Relaxed structures: P-6m2 ZrTe(10-11) on P63/mmc InSe(0001)

6 cells of ZrTe(10-11) on 8 of InSe(0001), with [11-2-3] along [5-4-10]; the film is strained by −0.7% and −1.9% in the plane and +0.7% along its normal. The learned potential PET-MAD placed the film on the substrate, for up to three pairs of terminations. DFT then relaxed up to 6 Å on each side of the interface, with the rest of the substrate held and the rest of the film rigid, and the same atoms of each slab alone.

The interface (48 In, 48 Se, 30 Te and 30 Zr atoms), relaxed in r2SCAN+rVV10:
156
Lattice="-2.0128 10.4589 0 -10.0641 -3.4863 0 0 0 50.4" pbc="T T F"
Se -10.058 -1.156 7.481
Se -6.032 -1.156 7.481
Se -8.045 2.33 7.481
Se -4.019 2.33 7.481
Se -10.058 5.816 7.481
Se -6.032 5.816 7.481
Se -2.006 5.816 7.481
Se -4.019 9.303 7.481
In -8.045 -2.317 8.75
In -10.058 1.17 8.75
In -6.033 1.17 8.75
In -2.007 1.17 8.75
In -8.045 4.656 8.75
In -4.02 4.656 8.75
In -6.033 8.142 8.75
In -2.007 8.142 8.75
In -8.051 -2.324 11.548
In -10.064 1.162 11.548
In -6.038 1.162 11.548
In -2.013 1.162 11.548
In -8.051 4.648 11.548
In -4.026 4.648 11.548
In -6.038 8.135 11.548
In -2.013 8.135 11.548
Se -10.064 -1.162 12.816
Se -6.038 -1.162 12.816
Se -8.051 2.324 12.816
Se -4.026 2.324 12.816
Se -10.064 5.811 12.816
Se -6.038 5.81 12.816
Se -2.013 5.81 12.816
Se -4.026 9.297 12.816
Se -8.051 -2.324 15.945
Se -10.064 1.162 15.945
Se -6.038 1.162 15.945
Se -2.013 1.162 15.945
Se -8.051 4.648 15.945
Se -4.026 4.648 15.945
Se -6.038 8.135 15.945
Se -2.013 8.135 15.945
In -10.064 -1.162 17.212
In -6.038 -1.162 17.212
In -8.051 2.324 17.212
In -4.026 2.324 17.212
In -10.064 5.811 17.212
In -6.038 5.81 17.212
In -2.013 5.81 17.212
In -4.026 9.297 17.212
In -10.064 -1.162 20.003
In -6.038 -1.162 20.003
In -8.051 2.324 20.003
In -4.026 2.324 20.003
In -10.064 5.811 20.003
In -6.038 5.81 20.003
In -2.013 5.81 20.003
In -4.026 9.297 20.003
Se -8.051 -2.324 21.271
Se -10.064 1.162 21.271
Se -6.038 1.162 21.271
Se -2.013 1.162 21.271
Se -8.051 4.648 21.271
Se -4.026 4.648 21.271
Se -6.038 8.135 21.271
Se -2.013 8.135 21.271
Se -10.064 -1.162 24.4
Se -6.038 -1.162 24.4
Se -8.051 2.324 24.4
Se -4.026 2.324 24.4
Se -10.064 5.811 24.4
Se -6.038 5.81 24.4
Se -2.013 5.81 24.4
Se -4.026 9.297 24.4
In -9.993 1.169 25.616
In -2.022 1.161 25.585
In -4.073 4.66 25.642
In -8.08 -2.359 25.674
In -6.04 1.13 25.694
In -8.041 4.704 25.701
In -2.029 8.121 25.719
In -6.037 8.126 25.754
In -10.593 0.872 28.267
In -2.238 0.989 28.331
In -10.832 4.356 28.331
In -3.287 4.738 28.272
In -6.328 1.926 28.368
In -7.886 -2.342 28.526
In -7.972 4.167 28.491
In -6.998 8.27 28.587
Se -10.181 -1.419 29.54
Se -4.026 2.551 29.55
Se -2.727 -0.618 30.321
Se -7.1 6.053 30.308
Se -3.397 6.273 30.346
Se -10.806 6.214 30.388
Se -6.483 0.354 30.475
Se -9.79 2.005 30.465
Zr -0.603 0.43 32.023
Zr -4.304 0.993 32.013
Zr -7.966 1.563 32.344
Zr -1.596 5.763 32.331
Zr -5.226 6.282 32.296
Zr -8.937 6.778 32.263
Te -2.066 2.949 32.584
Te -5.762 3.501 32.637
Te -8.469 -1.221 32.749
Te -6.789 8.711 32.766
Te -9.407 4.074 32.869
Te -3.051 8.211 32.871
Zr -6.499 -0.773 34.847
Zr -10.206 -0.176 34.801
Zr -3.792 3.9 34.766
Zr -7.433 4.458 34.861
Zr -11.159 5.068 34.896
Zr -4.832 9.133 34.867
Te -0.607 0.526 35.191
Te -4.296 1.113 35.163
Te -5.276 6.325 35.248
Te -8.963 6.891 35.248
Te -7.979 1.656 35.264
Te -1.603 5.738 35.259
Zr -8.693 -2.55 37.346
Zr -2.319 1.518 37.346
Zr -6.009 2.099 37.346
Zr -9.699 2.68 37.346
Zr -3.325 6.747 37.346
Zr -7.015 7.328 37.346
Te -6.492 -0.709 37.761
Te -10.182 -0.128 37.761
Te -3.808 3.94 37.761
Te -7.498 4.521 37.761
Te -11.188 5.102 37.761
Te -4.814 9.169 37.761
Zr -4.526 -0.284 39.936
Zr -8.216 0.297 39.936
Zr -1.843 4.364 39.936
Zr -5.533 4.945 39.936
Zr -9.223 5.526 39.936
Zr -2.849 9.594 39.936
Te -8.702 -2.501 40.245
Te -2.329 1.566 40.245
Te -6.019 2.147 40.245
Te -9.709 2.729 40.245
Te -3.335 6.796 40.245
Te -7.025 7.377 40.245
Zr -6.703 -1.857 42.189
Zr -10.393 -1.276 42.189
Zr -4.019 2.791 42.189
Zr -7.709 3.372 42.189
Zr -11.399 3.953 42.189
Zr -5.025 8.021 42.189
Te -4.529 -0.111 42.944
Te -8.219 0.47 42.944
Te -1.845 4.537 42.944
Te -5.535 5.118 42.944
Te -9.226 5.699 42.944
Te -2.852 9.767 42.944

The strained slab of P-6m2 ZrTe(10-11) alone (30 Te and 30 Zr atoms), relaxed in r2SCAN+rVV10:
60
Lattice="-2.0128 10.4589 0 -10.0641 -3.4863 0 0 0 24" pbc="T T F"
Te -8.496 -1.491 6.714
Te -2.122 2.576 6.713
Te -5.812 3.157 6.714
Te -9.502 3.739 6.714
Te -3.128 7.806 6.715
Te -6.818 8.387 6.714
Zr -0.628 0.126 6.95
Zr -4.317 0.707 6.95
Zr -8.008 1.288 6.95
Zr -5.324 5.936 6.95
Zr -9.013 6.517 6.95
Zr -1.633 5.355 6.95
Zr -6.482 -0.795 9.003
Zr -10.172 -0.213 9.003
Zr -3.798 3.854 9.003
Zr -7.488 4.435 9.003
Zr -11.178 5.016 9.003
Zr -4.805 9.083 9.003
Te -0.594 0.487 9.674
Te -4.284 1.068 9.674
Te -7.974 1.649 9.674
Te -1.6 5.717 9.674
Te -5.29 6.298 9.674
Te -8.98 6.879 9.674
Zr -8.693 -2.545 11.703
Zr -2.319 1.522 11.703
Zr -6.009 2.103 11.703
Zr -9.699 2.684 11.703
Zr -3.325 6.751 11.703
Zr -7.016 7.332 11.703
Te -6.492 -0.704 12.118
Te -10.182 -0.123 12.118
Te -3.808 3.944 12.118
Te -7.498 4.525 12.118
Te -11.189 5.106 12.118
Te -4.815 9.174 12.118
Zr -4.527 -0.28 14.293
Zr -8.217 0.301 14.293
Zr -1.843 4.368 14.293
Zr -5.533 4.949 14.293
Zr -9.223 5.53 14.293
Zr -2.849 9.598 14.293
Te -8.703 -2.497 14.602
Te -2.329 1.571 14.602
Te -6.019 2.152 14.602
Te -9.709 2.733 14.602
Te -3.335 6.8 14.602
Te -7.025 7.381 14.602
Zr -6.703 -1.853 16.546
Zr -10.393 -1.272 16.546
Zr -4.019 2.796 16.546
Zr -7.709 3.377 16.546
Zr -11.4 3.958 16.546
Zr -5.026 8.025 16.546
Te -4.529 -0.107 17.301
Te -8.22 0.474 17.301
Te -1.846 4.542 17.301
Te -5.536 5.123 17.301
Te -9.226 5.704 17.301
Te -2.852 9.771 17.301
